Relaxed surfaces of InPSeHg (Pmn21)

Miller indices refer to the conventional cell with roughly a = 4.2 Å, b = 8.6 Å, c = 6.0 Å. A slab's termination, or an adsorbate's site, needn't be the most stable one. Unless it was free, the lattice is the bulk crystal's, which may come from another functional.

A (122) slab (10 Hg, 10 In, 10 P and 10 Se atoms), relaxed in r2SCAN+rVV10 with the first 8 atoms held:
40
Lattice="10.3255 0 0 -3.5043 9.833 0 0 0 23.2077" pbc="T T F"
Hg 6.859 4.846 11.412
Se 0.753 7.613 11.481
In 3.458 0.267 11.622
P 7.789 2.582 11.611
In 0.001 2.705 11.61
Se 4.21 5.3 11.564
P 0.921 0.329 11.728
Hg 3.401 7.974 11.796
Se 0.631 7.667 7
P 4.179 4.828 7.146
Se 0.774 0.212 7.163
P 7.63 2.571 7.236
Hg 3.06 6.943 7.578
In 6.572 4.776 7.835
In -0.291 2.435 7.877
Hg 3.326 0.107 7.985
Hg -0.002 6.16 9.06
In 6.9 1.482 9.447
In 3.446 3.925 9.408
Se 7.659 6.516 9.396
Se 4.178 8.817 9.358
P 0.889 3.899 9.534
P 4.359 1.558 9.642
Hg 6.845 9.186 9.636
Se 7.786 6.481 13.473
P 4.375 1.41 13.74
Hg 3.478 3.72 13.671
Se 0.798 4.092 13.695
In 6.922 1.493 13.77
In 6.936 8.937 13.848
P 4.38 8.962 13.824
Hg 0.138 6.794 13.995
Hg 6.611 4.942 15.199
Hg 0.062 2.174 15.352
In 3.143 7.463 15.386
In -0.2 9.754 15.473
Se 7.735 2.71 15.918
Se 4.144 5.16 15.957
P 0.876 0.005 16.109
P 0.817 7.582 16.256

A (010) slab (4 Hg, 4 In, 4 P and 4 Se atoms), relaxed in r2SCAN+rVV10:
16
Lattice="4.1962 0 0 0 6.0153 0 0 0 29.4378" pbc="T T F"
Se 0 1.436 7.083
Hg 2.098 2.851 7.894
In 0 0.128 9.347
P 2.098 4.708 9.494
P 0 1.696 11.383
In 2.098 3.135 11.521
Hg 0 0.098 13.244
Se 2.098 4.5 13.746
Se 0 1.493 15.692
Hg 2.098 3.105 16.194
In 0 0.127 17.916
P 2.098 4.704 18.055
P 0 1.7 19.943
In 2.098 3.136 20.09
Hg 0 5.859 21.544
Se 2.098 4.444 22.355

A (110) slab (6 Hg, 6 In, 6 P and 6 Se atoms), relaxed in r2SCAN+rVV10:
24
Lattice="6.0153 0 0 0 9.5074 0 0 0 26.2368" pbc="T T F"
P 4.762 0.142 7.822
Hg 3.067 7.996 8.15
Se 1.254 6.457 8.884
In 3.483 1.685 9.331
Se 4.493 4.012 9.577
In 0.02 8.607 9.81
P 1.559 0.931 10.776
Hg 3.054 5.873 10.972
Hg 0.14 2.907 11.314
P 4.553 7.728 11.712
In 2.978 9.492 12.694
Se 1.459 4.727 12.772
Se 4.467 2.003 13.465
In 5.986 6.745 13.543
P 1.545 8.509 14.525
Hg 3.148 3.822 14.923
Hg 0.047 0.856 15.265
P 4.566 5.799 15.461
In 3.027 7.63 16.427
Se 1.486 2.718 16.659
In 0.475 5.044 16.906
Se 4.262 0.273 17.352
Hg 0.06 8.241 18.086
P 1.754 6.587 18.415

A (110) slab (10 Hg, 10 In, 10 P and 10 Se atoms), relaxed in r2SCAN+rVV10:
40
Lattice="6.0153 0 0 0 9.5074 0 0 0 33.7675" pbc="T T F"
P 4.792 0.148 7.819
Hg 3.094 8.004 8.131
Se 1.286 6.458 8.86
In 3.503 1.693 9.321
Se 4.529 4.01 9.578
In 0.046 8.597 9.803
P 1.586 0.919 10.767
Hg 3.09 5.897 10.945
Hg 0.105 2.834 11.349
P 4.6 7.726 11.723
Se 1.461 4.73 12.709
In 3.028 9.504 12.676
Se 4.441 2.055 13.49
In 0.018 6.737 13.565
P 1.598 8.507 14.509
Hg 3.103 4.05 14.856
Hg 0.031 0.778 15.157
P 4.624 5.87 15.501
In 3.049 7.649 16.419
Se 1.403 2.825 16.465
Se 4.411 0.201 17.303
In 0.041 4.883 17.348
P 1.616 6.663 18.267
Hg 3.039 2.247 18.61
Hg 0.095 8.482 18.912
P 4.606 4.026 19.258
In 3.025 5.796 20.202
Se 1.434 0.971 20.277
In 0.02 3.029 21.092
Se 4.469 7.803 21.059
P 1.592 4.807 22.044
Hg 3.113 0.191 22.418
Hg 0.082 6.636 22.823
P 4.594 2.106 23.001
In 3.054 3.936 23.965
Se 1.521 8.523 24.189
In 0.495 1.332 24.447
Se 4.293 6.075 24.907
Hg 0.086 4.529 25.636
P 1.784 2.877 25.948

A (120) slab (8 Hg, 8 In, 8 P and 8 Se atoms), relaxed in r2SCAN+rVV10:
32
Lattice="6.0153 0 0 0 11.9673 0 0 0 28.7558" pbc="T T F"
Hg 3.103 11.202 8.152
P 4.791 0.912 8.337
Se 1.323 9.493 8.427
In 0.051 11.283 9.901
In 3.509 1.911 10.257
Hg 2.846 8.514 10.632
Se 4.536 4.038 11.194
Se 1.279 6.599 11.281
P 1.595 0.735 11.403
P 4.65 9.876 11.528
Hg 0.149 2.438 12.519
In 0.06 8.26 12.918
Hg 3.043 5.474 13.009
In 3.033 11.27 12.983
Se 4.555 0.912 14.339
Se 1.548 3.698 14.416
P 4.581 6.849 14.399
P 1.573 9.728 14.357
Hg 0.036 11.104 15.747
In 0.025 5.308 15.773
In 3.068 8.318 15.838
Hg 3.157 2.172 16.237
P 1.642 6.702 17.228
P 4.603 3.876 17.353
Se 4.287 9.978 17.474
Se 1.529 0.573 17.562
Hg 5.854 8.064 18.124
In 0.502 2.7 18.498
In 3.059 5.295 18.855
Se 4.331 7.085 20.328
P 1.783 3.699 20.419
Hg 0.096 5.376 20.604

A (120) slab (12 Hg, 12 In, 12 P and 12 Se atoms), relaxed in r2SCAN+rVV10:
48
Lattice="6.0153 0 0 0 11.9673 0 0 0 34.7386" pbc="T T F"
Hg 3.109 11.212 8.142
P 4.792 0.923 8.34
Se 1.328 9.503 8.407
In 0.056 11.284 9.892
In 3.502 1.923 10.258
Hg 2.855 8.534 10.601
Se 4.558 4.022 11.21
Se 1.308 6.604 11.263
P 1.597 0.731 11.4
P 4.673 9.867 11.519
Hg 0.106 2.358 12.578
In 0.075 8.24 12.91
Hg 3.082 5.496 12.997
In 3.056 11.268 12.955
P 1.63 9.691 14.327
Se 4.494 0.944 14.373
Se 1.506 3.767 14.384
P 4.615 6.839 14.418
Hg 0.032 11.095 15.562
In 0.044 5.342 15.87
In 3.077 8.264 15.857
Hg 3.112 2.475 16.208
P 1.632 6.751 17.288
Se 1.415 0.776 17.353
Se 4.423 9.916 17.385
P 4.64 3.942 17.45
Hg 0.105 8.217 18.53
In 0.069 2.428 18.882
In 3.051 5.351 18.869
Hg 3.04 11.565 19.177
P 1.607 3.854 20.321
P 4.638 1.001 20.411
Se 4.514 6.926 20.354
Se 1.486 9.749 20.366
Hg 0.074 5.196 21.742
In 3.083 2.452 21.828
In 0.048 11.391 21.784
Hg 3.113 8.335 22.161
P 1.665 0.825 23.22
P 4.605 9.962 23.338
Se 4.315 4.089 23.475
Se 1.551 6.67 23.529
Hg 5.862 2.158 24.138
In 0.495 8.769 24.481
In 3.063 11.375 24.847
Se 4.335 1.189 26.332
P 1.785 9.77 26.399
Hg 0.101 11.448 26.597

A (132) slab (12 Hg, 12 In, 12 P and 12 Se atoms), relaxed in r2SCAN+rVV10 with the first 18 atoms held:
48
Lattice="10.3255 0 0 -0.0937 11.2502 0 0 0 25.1087" pbc="T T F"
Se 4.21 5.704 10.524
Se 0.753 7.991 10.878
Hg 3.401 8.286 11.255
In -0.046 10.407 11.485
P 7.742 10.448 11.601
P 4.378 1.432 11.911
In 6.916 1.553 11.934
Hg 3.448 3.693 12.142
Se 0.799 4.11 12.377
Se 7.668 6.397 12.731
Hg -0.009 6.692 13.109
In 6.869 8.813 13.339
P 4.332 8.854 13.455
P 0.874 11.089 13.765
In 3.411 11.21 13.787
Hg 0.037 2.099 13.996
Se 7.714 2.517 14.231
Se 4.257 4.804 14.585
Se 7.457 11.243 7.007
P 4.168 2.237 7.622
P 0.762 4.47 7.956
Hg 9.707 0.291 8.149
In 6.555 2.03 8.222
Se 7.547 7.298 8.359
In 3.141 4.28 8.665
Hg 9.952 6.46 8.766
Se 4.13 9.469 8.954
In 3.582 0.65 9.565
Hg 6.719 9.508 9.561
P 1.004 0.802 9.81
In 0.039 3.192 10.027
P 7.79 3.123 10.112
Hg 6.896 5.458 10.105
Hg 6.959 5.104 15.04
In 3.503 7.236 15.288
P 0.937 7.341 15.29
Hg 6.699 0.454 15.584
P 7.793 9.562 15.631
In 0.029 9.719 15.761
Hg 2.933 3.086 15.989
Se 4.193 0.765 16.208
In 10.003 5.555 16.493
Se 0.497 3.124 16.661
In 6.675 7.801 17.044
P 7.685 5.523 17.388
P 4.286 7.509 17.7
Hg 2.853 9.432 17.8
Se 0.756 10.752 17.974

A (001) slab (12 Hg, 12 In, 12 P and 12 Se atoms), relaxed in r2SCAN+rVV10 with the first 28 atoms held:
48
Lattice="8.3924 0 0 0 8.5313 0 0 0 32.4034" pbc="T T F"
Se 0 3.283 11.566
Se 4.196 3.283 11.566
P 0 7.583 11.775
P 4.196 7.583 11.775
Hg 2.098 2.813 13.185
Hg 6.294 2.813 13.185
In 2.098 7.476 13.203
In 6.294 7.476 13.203
Se 2.098 5.248 14.574
Se 6.294 5.248 14.574
P 2.098 0.948 14.782
P 6.294 0.948 14.782
In 0 1.055 16.21
In 4.196 1.055 16.21
Hg 0 5.718 16.193
Hg 4.196 5.718 16.193
Se 0 3.283 17.581
Se 4.196 3.283 17.581
P 0 7.583 17.79
P 4.196 7.583 17.79
Hg 2.098 2.813 19.201
Hg 6.294 2.813 19.201
In 2.098 7.476 19.218
In 6.294 7.476 19.218
Se 2.098 5.248 20.589
Se 6.294 5.248 20.589
P 2.098 0.948 20.798
P 6.294 0.948 20.798
Hg 2.098 3.185 8.334
Se 2.098 5.668 8.364
In 6.294 7.426 8.417
Se 6.294 5.002 8.531
P 2.098 0.822 8.597
P 6.294 1.256 8.685
In 0.074 1.046 10.146
In 4.123 1.046 10.146
Hg 0.15 5.663 10.21
Hg 4.046 5.663 10.21
In 0.001 0.983 22.246
In 4.195 0.983 22.246
Hg 0.015 5.755 22.214
Hg 4.181 5.755 22.214
Se 0.332 3.214 23.679
Se 3.864 3.214 23.679
Hg 6.294 3.303 23.863
P 4.495 7.553 23.931
P 8.094 7.553 23.931
In 2.098 7.512 24.108

A (100) slab (6 Hg, 6 In, 6 P and 6 Se atoms), relaxed in r2SCAN+rVV10:
24
Lattice="6.0153 0 0 0 8.5313 0 0 0 24.8305" pbc="T T F"
Se 4.3 3.22 6.933
P 4.765 7.405 6.945
In 3.459 0.9 7.628
Hg 3.244 5.764 7.885
Hg 0.065 2.78 8.757
In 0.002 7.397 9.173
P 1.566 0.902 9.302
Se 1.337 5.147 9.471
Se 4.397 3.26 11.165
P 4.589 7.563 11.313
In 3.009 1.052 11.43
Hg 3.088 5.659 11.734
Hg 0.08 2.872 13.096
In 0.001 7.479 13.401
P 1.581 0.968 13.518
Se 1.39 5.271 13.666
Se 4.345 3.384 15.359
P 4.574 7.629 15.528
In 3.01 1.134 15.658
Hg 3.073 5.751 16.073
Hg 0.236 2.767 16.945
In 0.451 7.631 17.202
P 1.757 1.126 17.886
Se 1.293 5.312 17.898

A (100) slab (10 Hg, 10 In, 10 P and 10 Se atoms), relaxed in r2SCAN+rVV10:
40
Lattice="6.0153 0 0 0 8.5313 0 0 0 33.2229" pbc="T T F"
Se 4.331 3.191 6.943
P 4.798 7.377 6.948
In 3.487 0.869 7.623
Hg 3.271 5.734 7.875
Hg 0.087 2.746 8.78
In 0.019 7.37 9.189
P 1.593 0.864 9.296
Se 1.359 5.116 9.454
Se 4.452 3.199 11.194
P 4.623 7.529 11.338
In 3.032 1.012 11.417
Hg 3.139 5.593 11.662
Hg 0.008 2.778 13.253
In 0.043 7.445 13.433
P 1.607 0.926 13.502
Se 1.397 5.205 13.589
Se 4.417 3.279 15.448
P 4.63 7.568 15.542
In 3.058 1.048 15.589
Hg 3.042 5.709 15.756
Hg 0.034 2.823 17.467
In 0.05 7.483 17.634
P 1.623 0.963 17.68
Se 1.409 5.253 17.775
Se 4.405 3.326 19.634
P 4.614 7.605 19.721
In 3.051 1.086 19.79
Hg 3.016 5.753 19.97
Hg 0.131 2.938 21.561
In 0.025 7.519 21.806
P 1.615 1.002 21.885
Se 1.445 5.332 22.029
Se 4.367 3.415 23.768
P 4.601 7.667 23.927
In 3.027 1.161 24.034
Hg 3.095 5.786 24.443
Hg 0.263 2.797 25.348
In 0.479 7.662 25.599
P 1.79 1.155 26.274
Se 1.323 5.34 26.28

A (112) slab (20 Hg, 20 In, 20 P and 20 Se atoms), relaxed in r2SCAN+rVV10 with the first 30 atoms held:
80
Lattice="10.3255 0 0 -3.5043 17.7493 0 0 0 26.1293" pbc="T T F"
P 9.405 0.273 10.907
P 2.49 9.148 10.907
Se 6.069 2.808 11.276
Se -0.846 11.683 11.276
Hg 3.42 2.382 11.495
Hg 6.831 11.257 11.495
Se 2.611 5.034 11.909
Hg -0.037 5.511 11.87
Se 6.022 13.908 11.909
Hg 3.373 14.386 11.87
In 6.82 7.542 12.574
P -0.968 7.662 12.604
In -0.095 16.417 12.574
P 2.443 16.536 12.604
In -0.048 1.032 13.168
In 3.363 9.907 13.168
P 2.49 0.947 13.257
P 5.9 9.822 13.257
Se 9.479 3.481 13.626
Se 2.564 12.356 13.626
Hg 6.831 3.056 13.845
Hg -0.084 11.93 13.845
Hg 3.373 6.185 14.22
Hg 6.784 15.059 14.22
Se 6.022 5.707 14.259
Se -0.893 14.582 14.259
In -0.095 8.216 14.924
In 3.316 17.09 14.924
P 2.443 8.335 14.954
P 5.853 17.21 14.954
Se 6.052 3.447 7.097
Hg 4.045 4.864 7.332
P 2.641 6.769 7.709
P 6.132 14.85 7.743
P -0.747 8.684 8.336
In 3.851 15.368 8.318
P 2.681 17.591 8.316
In 0.287 6.379 8.425
Se 2.768 2.19 8.773
Se 6.244 11.079 8.761
In 7.186 8.661 8.996
In 0.307 17.564 8.981
Hg 6.747 4.766 9.151
Se -0.826 4.345 9.515
Se 2.683 13.192 9.456
Hg 0.418 1.766 9.591
Hg 3.927 10.55 9.589
Hg 0.314 13.906 9.966
In 6.681 15.683 9.981
In 3.409 6.866 10.138
P 5.978 6.865 10.261
P -1.056 15.875 10.263
In 6.854 0.386 10.735
In -0.07 9.227 10.74
In 3.251 1.562 15.6
P 5.841 1.613 15.608
P -1.061 10.494 15.587
In 6.701 10.451 15.627
Se 2.316 4.079 15.774
Se 5.847 12.958 15.873
Hg 3.122 12.528 16.237
Hg -0.518 3.978 16.359
Se 2.288 15.236 16.502
Hg -0.606 15.893 16.536
Hg 6.844 7.01 16.553
Se -0.845 6.581 16.778
In 3.546 9.322 17.003
In 0.017 0.262 17.228
Hg 4.117 4.536 17.369
In 7.13 2.627 17.512
In 0.192 11.548 17.473
P 2.527 0.269 17.625
P 5.947 9.051 17.599
Hg 7.251 13.868 17.798
Hg 4.149 15.658 18.04
P 9.451 2.4 18.255
P 2.525 11.238 18.278
Se 6.183 4.783 18.621
Se -0.68 13.69 18.568
Se 6.282 16.071 19.122
